Relaxed surfaces of Fe3Te4O12 (P21/c)

Miller indices refer to the conventional cell with roughly a = 9.3 Å, b = 7.5 Å, c = 16.1 Å, beta = 108.5°. A slab's termination, or an adsorbate's site, needn't be the most stable one. Unless it was free, the lattice is the bulk crystal's, which may come from another functional.

A (100) slab with H added as an adsorbate (Fe12HO48Te16, net moment 1 μB), relaxed in r2SCAN+U with the first 18 atoms held:
77
Lattice="7.4152 0 0 0 15.8471 0 0 0 22.694" pbc="T T F"
Te 6.208 2.572 6.104
Te 4.883 10.495 6.092
O 6.268 11.406 6.849
O 3.256 0.744 6.925
O 0.257 3.316 6.944
O 4.827 3.467 6.886
O 0.462 8.66 6.919
O 3.427 11.241 6.945
O 6.154 0.95 7.128
O 4.966 8.884 7.126
Te 2.572 7.229 7.244
Te 6.608 7.375 7.243
Te 4.52 15.305 7.241
Te 1.11 15.154 7.285
O 3.861 5.892 7.37
O 7.242 13.814 7.363
O 0.991 6.148 7.659
O 2.689 14.075 7.672
Fe 4.392 4.436 8.547
Fe 6.741 12.309 8.503
Fe 0.689 4.302 8.635
O 1.153 11.645 8.597
Fe 2.99 12.225 8.599
O 2.553 3.739 8.67
O 6.274 4.99 8.901
O 4.848 12.901 8.864
O 6.232 7.727 9.044
O 2.882 7.861 8.971
O 0.792 15.719 9.039
O 4.892 15.602 9.061
Fe 4.687 9.11 9.43
Fe 6.416 1.24 9.455
Te 2.695 2.026 9.57
Te 1.076 9.944 9.588
O 6.51 10.554 9.738
O 0.48 2.617 9.788
O 4.587 2.624 9.752
O 3.19 10.529 9.793
O 4.253 5.408 10.383
O 2.788 13.208 10.414
O 6.864 13.23 10.393
O 0.942 5.259 10.461
Te 6.287 5.9 10.648
Te 4.845 13.821 10.574
Fe 2.69 6.71 10.74
Fe 1.118 14.574 10.729
O 2.743 0.065 11.195
O 6.593 0.078 11.19
O 4.43 8.046 11.242
O 1.163 8.143 11.161
O 1.13 10.885 11.303
O 2.528 2.709 11.418
O 6.287 4.247 11.638
Fe 6.661 11.474 11.57
O 4.845 12.123 11.586
Fe 0.664 3.558 11.653
Fe 4.398 3.639 11.718
Fe 3.002 11.485 11.661
O 6.344 9.699 12.515
O 4.704 1.642 12.649
Te 2.913 0.835 12.863
O 0.173 1.999 12.852
O 3.486 10.043 12.871
Te 6.423 0.588 12.96
Te 0.785 8.415 12.985
Te 4.763 8.675 12.962
O 0.95 14.888 12.982
O 2.365 6.98 13.137
O 2.584 12.694 13.235
O 6.895 7.17 13.29
O 7.118 12.345 13.296
O 1.173 4.379 13.359
O 3.984 4.684 13.406
H 3.529 14.265 13.389
O 3.905 15.144 13.622
Te 1.051 13.328 14.058
Te 2.471 5.357 14.186

A (100) slab with H added as an adsorbate (Fe12HO48Te16, net moment 1 μB), relaxed in r2SCAN+U with the first 18 atoms held:
77
Lattice="7.4152 0 0 0 15.8471 0 0 0 22.694" pbc="T T F"
Te 6.208 2.572 6.104
Te 4.883 10.495 6.092
O 6.268 11.406 6.849
O 3.256 0.744 6.925
O 0.257 3.316 6.944
O 4.827 3.467 6.886
O 0.462 8.66 6.919
O 3.427 11.241 6.945
O 6.154 0.95 7.128
O 4.966 8.884 7.126
Te 2.572 7.229 7.244
Te 6.608 7.375 7.243
Te 4.52 15.305 7.241
Te 1.11 15.154 7.285
O 3.861 5.892 7.37
O 7.242 13.814 7.363
O 0.991 6.148 7.659
O 2.689 14.075 7.672
Fe 4.355 4.402 8.508
Fe 6.714 12.327 8.532
O 2.535 3.74 8.621
Fe 0.692 4.283 8.593
O 1.143 11.632 8.636
Fe 3.004 12.23 8.644
O 6.248 4.989 8.858
O 4.83 12.912 8.9
O 2.889 7.843 8.977
O 4.903 15.646 9.045
O 0.798 15.746 9.034
O 6.23 7.686 9.067
Fe 6.429 1.178 9.463
Fe 4.669 9.147 9.456
Te 2.643 2.026 9.616
Te 1.021 9.963 9.601
O 6.525 10.551 9.74
O 0.485 2.613 9.808
O 4.587 2.643 9.787
O 3.214 10.544 9.784
O 0.878 5.29 10.381
O 4.226 5.336 10.367
O 6.865 13.324 10.35
O 2.695 13.174 10.48
Te 6.291 5.919 10.56
Fe 2.636 6.607 10.635
Te 4.938 13.816 10.643
Fe 1.208 14.55 10.721
O 2.678 0.303 11.135
O 4.403 7.955 11.225
O 6.615 0.148 11.286
O 2.551 3 11.325
O 1.178 7.871 11.35
O 1.185 10.648 11.41
Fe 4.418 3.623 11.606
O 6.245 4.228 11.58
O 4.836 12.16 11.622
Fe 0.672 3.578 11.651
Fe 3.03 11.487 11.666
Fe 6.712 11.487 11.74
O 4.744 1.884 12.634
O 6.452 9.454 12.578
O 0.196 2.163 12.88
O 3.587 9.961 12.869
Te 2.932 0.55 12.979
Te 6.327 0.795 12.999
Te 4.732 8.532 12.967
Te 0.868 8.593 13.017
O 1.377 14.887 12.974
O 3.967 4.77 13.167
O 1.101 4.857 13.182
O 4.262 15.185 13.321
O 2.516 12.299 13.383
O 7.114 12.626 13.366
H 0.114 6.263 13.461
O 7.133 7.147 13.656
O 2.549 7.191 13.71
Te 1.21 13.332 14.124
Te 2.564 5.365 14.202
